Relaxed surfaces of VRhTa2 (Fm-3m)

Miller indices refer to the conventional cell with roughly a = 6.2 Å. A slab's termination, or an adsorbate's site, needn't be the most stable one. Unless it was free, the lattice is the bulk crystal's, which may come from another functional.

A (110) slab (7 Rh, 14 Ta and 7 V atoms), relaxed in r2SCAN:
28
Lattice="4.4507 0 0 0 6.2942 0 0 0 28.252" pbc="T T F"
V 0 0 7.495
Ta 2.225 1.571 7.514
Rh 0 3.147 7.539
Ta 2.225 4.723 7.514
Rh 2.225 0 9.674
Ta 0 1.577 9.657
V 2.225 3.147 9.651
Ta 0 4.717 9.657
V 0 0 11.901
Ta 2.225 1.572 11.915
Rh 0 3.147 11.892
Ta 2.225 4.722 11.915
Rh 2.225 0 14.126
Ta 0 1.572 14.126
V 2.225 3.147 14.126
Ta 0 4.722 14.126
Ta 2.225 1.572 16.337
Ta 2.225 4.722 16.337
V 0 0 16.351
Rh 0 3.147 16.36
Rh 2.225 0 18.578
Ta 0 1.577 18.595
V 2.225 3.147 18.601
Ta 0 4.717 18.595
Ta 2.225 1.571 20.738
Rh 0 3.147 20.713
Ta 2.225 4.723 20.738
V 0 0 20.757

A (331) slab (16 Rh, 32 Ta and 16 V atoms), relaxed in r2SCAN:
64
Lattice="4.4507 0 0 0 19.4 0 0 0 26.4519" pbc="T T F"
V 0 19.325 7.646
Ta 0 8.019 8.021
Ta 2.225 17.736 8.039
Rh 2.225 6.618 8.324
Rh 0 16.235 8.285
Ta 0 5.045 8.572
Ta 2.225 14.725 8.567
V 2.225 3.546 8.929
V 0 13.217 8.959
Ta 2.225 11.729 9.313
Ta 0 2.03 9.351
Rh 2.225 0.553 9.562
Rh 0 10.162 9.591
Ta 2.225 8.701 9.913
Ta 0 18.371 9.933
V 0 7.136 10.31
V 2.225 16.799 10.323
Ta 2.225 5.601 10.687
Ta 0 15.289 10.689
Rh 0 4.109 11.059
Rh 2.225 13.772 11.052
Ta 2.225 2.566 11.441
Ta 0 12.251 11.418
V 0 1.039 11.793
V 2.225 10.728 11.754
Ta 0 9.23 12.121
Ta 2.225 18.917 12.113
Rh 2.225 7.677 12.476
Rh 0 17.358 12.491
Ta 0 6.141 12.875
Ta 2.225 15.83 12.868
V 2.225 4.606 13.232
V 0 14.284 13.219
Ta 0 3.059 13.583
Ta 2.225 12.749 13.577
Rh 2.225 1.532 13.961
Rh 0 11.212 13.976
Ta 2.225 9.659 14.331
Ta 0 19.373 14.339
V 0 8.162 14.698
V 2.225 17.85 14.659
Ta 2.225 6.639 15.034
Ta 0 16.324 15.011
Rh 0 5.118 15.4
Rh 2.225 14.781 15.393
Ta 2.225 3.601 15.763
Ta 0 13.288 15.765
V 0 2.09 16.129
V 2.225 11.753 16.142
Ta 2.225 0.518 16.519
Ta 0 10.189 16.539
Rh 2.225 8.727 16.861
Rh 0 18.337 16.89
Ta 0 7.161 17.138
Ta 2.225 16.86 17.101
V 2.225 5.672 17.493
V 0 15.343 17.523
Ta 0 4.165 17.885
Ta 2.225 13.845 17.88
Rh 0 12.272 18.128
Rh 2.225 2.654 18.167
Ta 0 1.153 18.413
Ta 2.225 10.871 18.431
V 2.225 18.965 18.805

A (111) slab (8 Rh, 16 Ta and 8 V atoms), relaxed in r2SCAN:
32
Lattice="4.4507 0 0 0 7.7088 0 0 0 29.4358" pbc="T T F"
V 0 0.057 7.713
Ta 0 2.544 8.535
Ta 2.225 6.453 8.592
Rh 2.225 1.359 9.231
Rh 0 5.118 9.293
Ta 2.225 3.872 10.095
Ta 0 0.002 10.165
V 0 2.582 11.038
V 2.225 6.415 11.081
Ta 2.225 1.292 11.958
Ta 0 5.14 11.976
Rh 0 0.001 12.912
Rh 2.225 3.854 12.879
Ta 0 2.572 13.821
Ta 2.225 6.421 13.829
V 2.225 1.294 14.72
V 0 5.13 14.716
Ta 0 0.003 15.607
Ta 2.225 3.852 15.615
Rh 2.225 6.423 16.524
Rh 0 2.57 16.557
Ta 2.225 1.284 17.459
Ta 0 5.132 17.478
V 0 0.009 18.355
V 2.225 3.842 18.398
Ta 0 2.552 19.34
Ta 2.225 6.422 19.271
Rh 2.225 1.306 20.143
Rh 0 5.065 20.205
Ta 0 7.68 20.844
Ta 2.225 3.88 20.901
V 2.225 6.367 21.723

A (211) slab (8 Rh, 16 Ta and 8 V atoms), relaxed in r2SCAN:
32
Lattice="4.4507 0 0 0 10.9019 0 0 0 23.8936" pbc="T T F"
V 2.225 0.061 7.546
Ta 2.225 8.303 7.598
Ta 2.225 2.745 7.68
Rh 2.225 5.504 7.68
Rh 0 1.855 8.696
Ta 0 4.562 8.68
V 0 7.345 8.729
Ta 0 10.016 8.699
Ta 2.225 0.859 10.028
V 2.225 3.584 9.998
Ta 2.225 6.396 10.026
Rh 2.225 9.084 10.021
Rh 0 5.401 11.224
Ta 0 2.675 11.262
Ta 0 8.182 11.277
V 0 10.899 11.303
Ta 2.225 4.593 12.632
V 2.225 7.271 12.59
Ta 2.225 9.988 12.617
Rh 2.225 1.867 12.67
Ta 0 0.872 13.868
V 0 3.684 13.895
Ta 0 6.409 13.866
Rh 0 9.086 13.872
Ta 2.225 2.706 15.214
Rh 2.225 5.413 15.198
Ta 2.225 8.153 15.195
V 2.225 10.825 15.164
Rh 0 1.764 16.214
Ta 0 4.523 16.213
V 0 7.207 16.348
Ta 0 9.867 16.295
